Relaxed point defects in Sr2TaN3 (C2/c)

Each is one defect in a periodic cell, named by the atoms that it adds and removes. Nearby atoms may have rearranged, and its site needn't be the most stable one. Unless it was free, the lattice is the bulk crystal's, which may come from another functional.

One Ta vacancy (N36Sr24Ta11, net moment 1 μB), relaxed in r2SCANh:
71
Lattice="-9.0099 -5.6328 -0.004 -18.0198 0 -0.008 0.4838 0 -12.5697" pbc="T T T"
N -19.44 -4.533 -12.094
N -13.255 -4.491 -12.072
N -7.342 -4.485 -11.971
Sr -22.019 -4.277 -11.599
Sr -9.93 -4.221 -11.581
Sr -15.919 -4.285 -11.453
N -3.703 -1.819 -10.963
N -15.557 -1.714 -10.946
Sr -19.149 -2.219 -10.802
Sr -13.065 -2.205 -10.842
N -9.553 -1.697 -10.837
Sr -7.009 -2.003 -10.669
Ta -25.038 -5.556 -10.46
Ta -12.993 -5.583 -10.511
Ta -19.029 -5.458 -10.477
N -17.854 -4.237 -9.554
N -20.7 -5.557 -9.39
N -14.541 -5.505 -9.43
N -23.708 -4.593 -9.351
N -11.572 -4.63 -9.412
N -17.622 -0.11 -9.329
Sr -16.322 -2.433 -8.414
Ta -22.334 -5.62 -8.336
Ta -1.284 -0.008 -8.296
Sr -10.603 -2.268 -8.153
Sr -4.277 -2.229 -8.109
N -13.639 -1.851 -7.91
N -7.747 -1.924 -7.819
N -19.822 -1.768 -7.774
N -8.308 -0.921 -7.602
Sr -13.378 -4.392 -7.382
Sr -19.344 -4.351 -7.34
Sr -7.379 -4.477 -7.183
N -22.06 -4.595 -6.771
N -10.016 -4.547 -6.776
N -4.803 -0.954 -5.789
N -10.553 -1.105 -5.692
N -16.502 -1.038 -5.709
Sr -19.117 -1.362 -5.322
Sr -13.239 -1.269 -5.346
Sr -7.285 -1.346 -5.151
N -18.584 -3.879 -4.851
N -13.049 -3.751 -4.76
N -6.906 -3.757 -4.704
Sr -22.387 -3.319 -4.56
Sr -10.417 -3.38 -4.525
Ta -13.38 -5.56 -4.259
Ta -25.284 -5.569 -4.191
Ta -19.253 -5.576 -4.236
Sr -16.235 -3.184 -4.142
N -20.916 -5.395 -3.185
N -2.921 -0.842 -3.229
N -14.989 -5.578 -3.134
N -14.9 -0.894 -3.129
N -8.951 -0.887 -3.052
N -17.907 -0.03 -3.113
Ta -10.56 -5.583 -2.07
Ta -22.548 -5.538 -2.071
Ta -16.587 -5.553 -1.989
Sr -19.531 -3.342 -1.687
Sr -13.452 -3.328 -1.701
N -23.051 -3.768 -1.566
N -10.888 -3.751 -1.612
N -16.951 -3.714 -1.573
Sr -7.577 -3.309 -1.649
Sr -4.631 -1.269 -0.92
Sr -16.627 -1.236 -0.886
Sr -10.618 -1.224 -0.871
N -13.248 -1.012 -0.564
N -19.329 -1.007 -0.535
N -7.285 -0.98 -0.459
